Relaxed surfaces of TaLu5N6 (C2/m)

Miller indices refer to the conventional cell with roughly a = 5.7 Å, b = 9.9 Å, c = 5.7 Å, beta = 109.5°. A slab's termination, or an adsorbate's site, needn't be the most stable one. Unless it was free, the lattice is the bulk crystal's, which may come from another functional.

A (131) slab (25 Lu, 30 N and 5 Ta atoms), relaxed in r2SCAN:
60
Lattice="7.35 0 0 2.942 8.8244 0 0 0 24.7529" pbc="T T F"
N 6.259 0.375 7.709
N 7.881 4.723 7.741
Lu 4.037 1.118 7.767
N 1.879 1.991 7.751
Lu 7.018 2.581 7.791
N 4.607 3.372 7.757
Lu 5.474 5.511 7.778
N 3.273 6.113 7.773
Lu 8.457 6.97 7.771
Lu 4.044 8.451 7.771
N 6.237 7.713 7.857
Ta 2.57 4.043 7.982
N 2.572 4.042 9.947
N 4.023 1.023 10.015
N 5.531 5.59 10.007
N 8.36 7.014 10.011
N 4.124 8.43 9.992
Lu 6.244 0.367 10.069
Lu 1.814 1.805 10.105
N 6.98 2.576 10.067
Lu 4.816 3.29 10.103
Lu 7.681 4.791 10.101
Lu 3.309 6.284 10.118
Ta 6.259 7.718 10.085
N 6.253 7.721 12.273
N 6.263 0.456 12.371
Lu 4.032 1.103 12.358
N 1.771 1.865 12.375
Ta 6.982 2.574 12.376
N 4.843 3.284 12.378
Lu 2.582 4.046 12.395
N 7.701 4.693 12.382
Lu 5.508 5.521 12.375
Lu 8.453 6.987 12.376
Lu 4.048 8.452 12.378
N 3.303 6.252 12.48
Lu 1.797 1.858 14.65
Lu 4.8 3.344 14.648
Lu 6.246 7.689 14.635
Lu 6.283 0.357 14.652
N 6.984 2.573 14.686
N 2.59 4.126 14.738
Lu 7.719 4.782 14.684
Ta 3.297 6.255 14.668
N 8.546 6.96 14.742
N 4.025 8.383 14.746
N 4.042 1.107 14.806
N 5.432 5.543 14.76
Ta 4.043 1.106 16.771
N 3.319 6.26 16.896
N 6.083 0.425 17.011
N 2.007 1.777 16.996
Lu 6.946 2.567 16.962
N 4.735 3.157 17.002
Lu 2.577 4.03 16.986
N 7.705 4.773 17.044
Lu 5.512 5.522 16.982
Lu 8.449 7.003 16.982
N 6.282 7.86 16.98
Lu 4.082 8.462 16.975

A (131) slab with Lu3N6Ta beyond the crystal's formula (23 Lu, 30 N and 5 Ta atoms), relaxed in r2SCAN:
58
Lattice="7.35 0 0 2.942 8.8244 0 0 0 24.7529" pbc="T T F"
N 6.239 0.296 7.694
Lu 3.993 1.133 7.714
N 1.79 1.756 7.743
Lu 7.029 2.615 7.689
N 8.067 4.6 7.745
Lu 8.331 6.888 7.696
Lu 4.013 8.359 7.691
N 4.543 3.244 7.794
N 3.12 6.11 7.831
Ta 2.695 4.19 7.944
N 6.248 7.784 7.997
N 2.608 4.069 9.947
Ta 6.23 7.634 9.923
Lu 6.211 0.365 9.995
N 4.019 1.023 10.029
Lu 1.823 1.803 10.018
N 6.973 2.577 10.049
Lu 4.832 3.348 10.018
Lu 7.666 4.783 10.018
N 8.305 7.004 10.01
N 4.123 8.395 9.97
Lu 3.359 6.27 10.061
N 5.565 5.663 10.187
Lu 4.035 1.102 12.343
N 6.264 7.736 12.336
Lu 4.031 8.456 12.338
N 6.258 0.475 12.363
N 1.732 1.874 12.364
Ta 6.982 2.574 12.376
N 4.881 3.275 12.388
Lu 2.579 4.047 12.41
N 7.706 4.673 12.39
Lu 5.524 5.517 12.415
N 3.292 6.237 12.417
Lu 8.453 6.987 12.376
N 3.991 8.31 14.566
Lu 6.298 0.365 14.735
Lu 1.782 1.801 14.734
N 6.991 2.572 14.704
Lu 4.791 3.346 14.735
N 2.595 4.126 14.724
N 8.601 6.969 14.743
Lu 6.197 7.703 14.692
N 4.006 1.08 14.806
Lu 7.752 4.784 14.758
N 5.433 5.578 14.783
Ta 3.325 6.339 14.83
Ta 3.919 0.959 16.809
N 3.308 6.189 16.756
N 6.436 7.863 16.922
N 5.897 0.548 17.008
N 2.071 1.905 16.959
N 4.824 3.393 17.01
Lu 2.621 4.016 17.039
Lu 6.935 2.534 17.064
N 7.725 4.853 17.059
Lu 5.543 5.614 17.062
Lu 8.575 7.085 17.057

A (131) slab with Lu8N8 beyond the crystal's formula (48 Lu, 56 N and 8 Ta atoms), relaxed in r2SCAN:
112
Lattice="9.8641 0 0 -3.2951 13.1506 0 0 0 24.7529" pbc="T T F"
Lu 2.47 2.292 7.708
Lu -0.793 5.957 7.694
N 4.111 7.408 7.711
Lu 2.469 8.899 7.671
Lu 5.767 8.911 7.68
Lu 2.479 12.482 7.698
Lu 5.739 12.482 7.679
N 0.651 0.94 7.764
N 7.324 0.892 7.778
N 4.372 1.053 7.791
Lu 9.007 2.548 7.764
N 4.218 3.952 7.783
N 7.248 3.991 7.751
Lu 2.484 5.66 7.768
Lu 5.75 5.694 7.786
N 0.996 7.257 7.773
N 7.253 7.265 7.786
N 0.825 4.108 7.915
N 4.089 10.703 7.889
Ta 5.738 2.523 8.013
Ta 4.102 10.695 9.928
Lu 4.07 0.747 10.039
Lu 0.827 0.784 9.988
N 2.39 2.485 9.98
N 5.758 2.471 10
N 9.111 2.561 10.045
Ta 0.804 4.109 10.019
N -0.741 5.718 9.982
N 2.404 5.661 10.027
Lu 0.813 7.443 9.995
Lu 7.434 7.454 9.997
N 2.521 9.125 9.962
N 5.692 9.113 9.967
N 2.526 12.272 9.972
N 5.681 12.259 9.965
Lu 7.429 0.82 10.109
Lu 4.074 4.104 10.101
Lu 7.427 4.169 10.104
N 5.739 5.748 10.146
Lu 4.11 7.385 10.067
Lu -2.413 10.684 10.055
Lu 0.763 10.671 10.063
N -0.818 9.078 10.188
N -0.827 12.316 10.293
N 0.817 4.111 12.241
Lu 2.459 2.458 12.344
Lu 5.747 9.062 12.342
N 4.104 10.68 12.268
N 4.06 0.749 12.391
N 0.874 0.757 12.398
Lu 5.757 2.446 12.411
Lu 9.039 2.464 12.388
N 4.198 4.196 12.389
N 7.33 4.167 12.389
Lu 2.446 5.745 12.37
Lu -0.806 5.764 12.383
Ta 5.752 5.754 12.376
N 4.174 7.341 12.364
N 7.306 7.312 12.364
Lu 2.465 9.044 12.365
Lu -0.819 9.05 12.409
N -2.42 10.76 12.361
N 0.766 10.751 12.355
Ta -0.828 12.33 12.376
Lu 2.473 12.326 12.372
Lu 5.736 12.333 12.381
N 7.4 0.828 12.485
N 0.823 7.397 12.512
N -0.828 12.343 14.46
N 2.458 2.431 14.564
N 5.765 5.76 14.607
Lu 4.077 7.339 14.649
Lu 4.075 10.688 14.644
Lu 0.877 0.838 14.69
Lu 4.052 0.824 14.698
Lu 7.394 4.123 14.686
N -0.764 5.847 14.726
Ta 0.836 7.4 14.734
Lu 7.43 7.405 14.652
N 2.392 8.947 14.708
Lu -2.431 10.761 14.714
Ta 7.402 0.813 14.824
N 5.812 2.396 14.786
N 8.983 2.384 14.791
Lu 0.827 4.066 14.758
Lu 4.07 4.054 14.756
N 2.381 5.79 14.771
N -0.75 9.023 14.773
N 5.746 9.037 14.753
Lu 0.813 10.724 14.765
N 2.527 12.4 14.787
N 5.683 12.387 14.781
Ta 5.766 8.985 16.74
N 0.815 7.4 16.838
N 7.415 0.805 16.864
N 7.393 4.1 17.042
N 4.251 4.244 16.967
N 0.644 4.252 16.98
Lu -0.844 5.848 16.985
Lu 5.754 5.814 16.966
N 4.256 7.517 17.002
N 7.286 7.557 16.97
Lu 2.497 8.96 16.989
Lu -0.83 9.216 17.045
N 7.132 10.455 16.962
N 0.989 10.568 16.989
N 4.18 10.616 16.975
Lu 5.737 2.597 17.073
Lu 9.035 2.609 17.082
Lu 2.433 5.551 17.059
Lu 2.47 12.177 17.074
Lu 5.73 12.177 17.054
